Relaxed structures from a DFT study of these cases:
- Ti (P63/mmc)
- pseudomorphic Ti on Au(100)

They can include metastable forms and reference structures, such as a clean host or a free molecule. Learned potentials proposed many of the starting structures, and made any amorphous part.

Whole layers (Au9Ti, net moment 2.1 μB), relaxed in r2SCAN+rVV10 with the first 2 atoms held:
10
Lattice="2.8996 0 0 0 2.8996 0 0 0 38.4" pbc="T T F"
Au 0 0 2
Au 1.45 1.45 4.05
Au 0 0 6.1
Au 1.45 1.45 8.156
Au 0 0 10.209
Au 1.45 1.45 12.265
Au 0 0 14.317
Au 1.45 1.45 16.376
Au 0 0 18.498
Ti 1.45 1.45 20.32

Whole layers (Au9Ti, net moment 1.1 μB), relaxed in PBEsol with the first 2 atoms held:
10
Lattice="2.8872 0 0 0 2.8872 0 0 0 38.236" pbc="T T F"
Au 0 0 1.991
Au 1.444 1.444 4.033
Au 0 0 6.072
Au 1.444 1.444 8.115
Au 0 0 10.158
Au 1.444 1.444 12.203
Au 0 0 14.244
Au 1.444 1.444 16.288
Au 0 0 18.386
Ti 1.444 1.444 20.229

Whole layers (Au9Ti, net moment 1.4 μB), relaxed in rev-vdW-DF2 with the first 2 atoms held:
10
Lattice="2.9225 0 0 0 2.9225 0 0 0 38.7026" pbc="T T F"
Au 0 0 2.016
Au 1.461 1.461 4.082
Au 0 0 6.146
Au 1.461 1.461 8.217
Au 0 0 10.286
Au 1.461 1.461 12.357
Au 0 0 14.424
Au 1.461 1.461 16.496
Au 0 0 18.631
Ti 1.461 1.461 20.47

Whole layers (Au9Ti, net moment 1.9 μB), relaxed in RPBE with the first 2 atoms held:
10
Lattice="2.9686 0 0 0 2.9686 0 0 0 39.3132" pbc="T T F"
Au 0 0 2.048
Au 1.484 1.484 4.147
Au 0 0 6.243
Au 1.484 1.484 8.347
Au 0 0 10.449
Au 1.484 1.484 12.553
Au 0 0 14.653
Au 1.484 1.484 16.76
Au 0 0 18.933
Ti 1.484 1.484 20.757

Whole layers (Au9Ti2, net moment 0.5 μB), relaxed in r2SCAN+rVV10 with the first 2 atoms held:
11
Lattice="2.8996 0 0 0 2.8996 0 0 0 38.4" pbc="T T F"
Au 0 0 2
Au 1.45 1.45 4.05
Au 0 0 6.101
Au 1.45 1.45 8.156
Au 0 0 10.21
Au 1.45 1.45 12.267
Au 0 0 14.317
Au 1.45 1.45 16.377
Au 0 0 18.491
Ti 1.45 1.45 20.431
Ti 0 0 22.316

Whole layers (Au9Ti2, net moment 0.4 μB), relaxed in PBEsol with the first 2 atoms held:
11
Lattice="2.8872 0 0 0 2.8872 0 0 0 38.236" pbc="T T F"
Au 0 0 1.991
Au 1.444 1.444 4.033
Au 0 0 6.071
Au 1.444 1.444 8.115
Au 0 0 10.156
Au 1.444 1.444 12.202
Au 0 0 14.242
Au 1.444 1.444 16.291
Au 0 0 18.386
Ti 1.444 1.444 20.31
Ti 0 0 22.146

Whole layers (Au9Ti2, net moment 0.4 μB), relaxed in rev-vdW-DF2 with the first 2 atoms held:
11
Lattice="2.9225 0 0 0 2.9225 0 0 0 38.7026" pbc="T T F"
Au 0 0 2.016
Au 1.461 1.461 4.082
Au 0 0 6.147
Au 1.461 1.461 8.218
Au 0 0 10.287
Au 1.461 1.461 12.36
Au 0 0 14.425
Au 1.461 1.461 16.502
Au 0 0 18.632
Ti 1.461 1.461 20.551
Ti 0 0 22.383

Whole layers (Au9Ti2, net moment 0.5 μB), relaxed in RPBE with the first 2 atoms held:
11
Lattice="2.9686 0 0 0 2.9686 0 0 0 39.3132" pbc="T T F"
Au 0 0 2.048
Au 1.484 1.484 4.147
Au 0 0 6.245
Au 1.484 1.484 8.349
Au 0 0 10.451
Au 1.484 1.484 12.559
Au 0 0 14.656
Au 1.484 1.484 16.768
Au 0 0 18.937
Ti 1.484 1.484 20.884
Ti 0 0 22.743

Whole layers (Au9Ti3, net moment 1.4 μB), relaxed in r2SCAN+rVV10 with the first 2 atoms held:
12
Lattice="2.8996 0 0 0 2.8996 0 0 0 38.4" pbc="T T F"
Au 0 0 2
Au 1.45 1.45 4.05
Au 0 0 6.101
Au 1.45 1.45 8.156
Au 0.001 0.001 10.21
Au 1.451 1.451 12.267
Au 0.001 0.001 14.319
Au 1.451 1.451 16.376
Au 0.001 0.001 18.499
Ti 1.451 1.451 20.41
Ti 0.001 0.001 22.451
Ti 1.451 1.451 24.385

Whole layers (Au9Ti3, net moment 0.6 μB), relaxed in PBEsol with the first 2 atoms held:
12
Lattice="2.8872 0 0 0 2.8872 0 0 0 38.236" pbc="T T F"
Au 0 0 1.991
Au 1.444 1.444 4.033
Au 0 0 6.071
Au 1.443 1.443 8.114
Au 2.887 2.887 10.157
Au 1.443 1.443 12.203
Au 2.886 2.886 14.244
Au 1.442 1.442 16.288
Au 2.886 2.886 18.392
Ti 1.442 1.442 20.294
Ti 2.886 2.886 22.262
Ti 1.442 1.442 24.132

Whole layers (Au9Ti3, net moment 0.6 μB), relaxed in rev-vdW-DF2 with the first 2 atoms held:
12
Lattice="2.9225 0 0 0 2.9225 0 0 0 38.7026" pbc="T T F"
Au 0 0 2.016
Au 1.461 1.461 4.082
Au 0 0 6.146
Au 1.461 1.461 8.216
Au 0 0 10.285
Au 1.461 1.461 12.357
Au 2.922 2.922 14.424
Au 1.46 1.46 16.496
Au 2.921 2.921 18.634
Ti 1.46 1.46 20.53
Ti 2.921 2.921 22.484
Ti 1.46 1.46 24.346

Whole layers (Au9Ti3, net moment 0.9 μB), relaxed in RPBE with the first 2 atoms held:
12
Lattice="2.9686 0 0 0 2.9686 0 0 0 39.3132" pbc="T T F"
Au 0 0 2.048
Au 1.484 1.484 4.147
Au 0 0 6.244
Au 1.484 1.484 8.348
Au 0 0 10.451
Au 1.484 1.484 12.558
Au 0 0 14.657
Au 1.484 1.484 16.763
Au 0 0 18.943
Ti 1.484 1.484 20.866
Ti 0 0 22.863
Ti 1.485 1.485 24.764

Whole layers (Au9Ti, net moment 1.3 μB), relaxed in r2SCAN+rVV10 with the first 2 atoms held:
10
Lattice="2.8996 0 0 0 2.8996 0 0 0 38.4" pbc="T T F"
Au 0 0 2
Au 1.45 1.45 4.05
Au 0 0 6.101
Au 1.45 1.45 8.156
Au 0 0 10.211
Au 1.45 1.45 12.265
Au 0 0 14.323
Au 1.45 1.45 16.444
Ti 0 0 18.327
Au 1.45 1.45 20.189

Whole layers (Au9Ti), relaxed in PBEsol with the first 2 atoms held:
10
Lattice="2.8872 0 0 0 2.8872 0 0 0 38.236" pbc="T T F"
Au 0 0 1.991
Au 1.444 1.444 4.033
Au 0 0 6.07
Au 1.444 1.444 8.113
Au 0 0 10.157
Au 1.444 1.444 12.2
Au 0 0 14.246
Au 1.444 1.444 16.352
Ti 0 0 18.223
Au 1.444 1.444 20.076

Whole layers (Au9Ti), relaxed in rev-vdW-DF2 with the first 2 atoms held:
10
Lattice="2.9225 0 0 0 2.9225 0 0 0 38.7026" pbc="T T F"
Au 0 0 2.016
Au 1.461 1.461 4.082
Au 0 0 6.146
Au 1.461 1.461 8.215
Au 0 0 10.285
Au 1.461 1.461 12.353
Au 0 0 14.427
Au 1.461 1.461 16.565
Ti 0 0 18.436
Au 1.461 1.461 20.3

Whole layers (Au9Ti, net moment 1.2 μB), relaxed in RPBE with the first 2 atoms held:
10
Lattice="2.9686 0 0 0 2.9686 0 0 0 39.3132" pbc="T T F"
Au 0 0 2.048
Au 1.484 1.484 4.147
Au 0 0 6.244
Au 1.484 1.484 8.348
Au 0 0 10.453
Au 1.484 1.484 12.554
Au 0 0 14.664
Au 1.484 1.484 16.84
Ti 0 0 18.725
Au 1.484 1.484 20.602
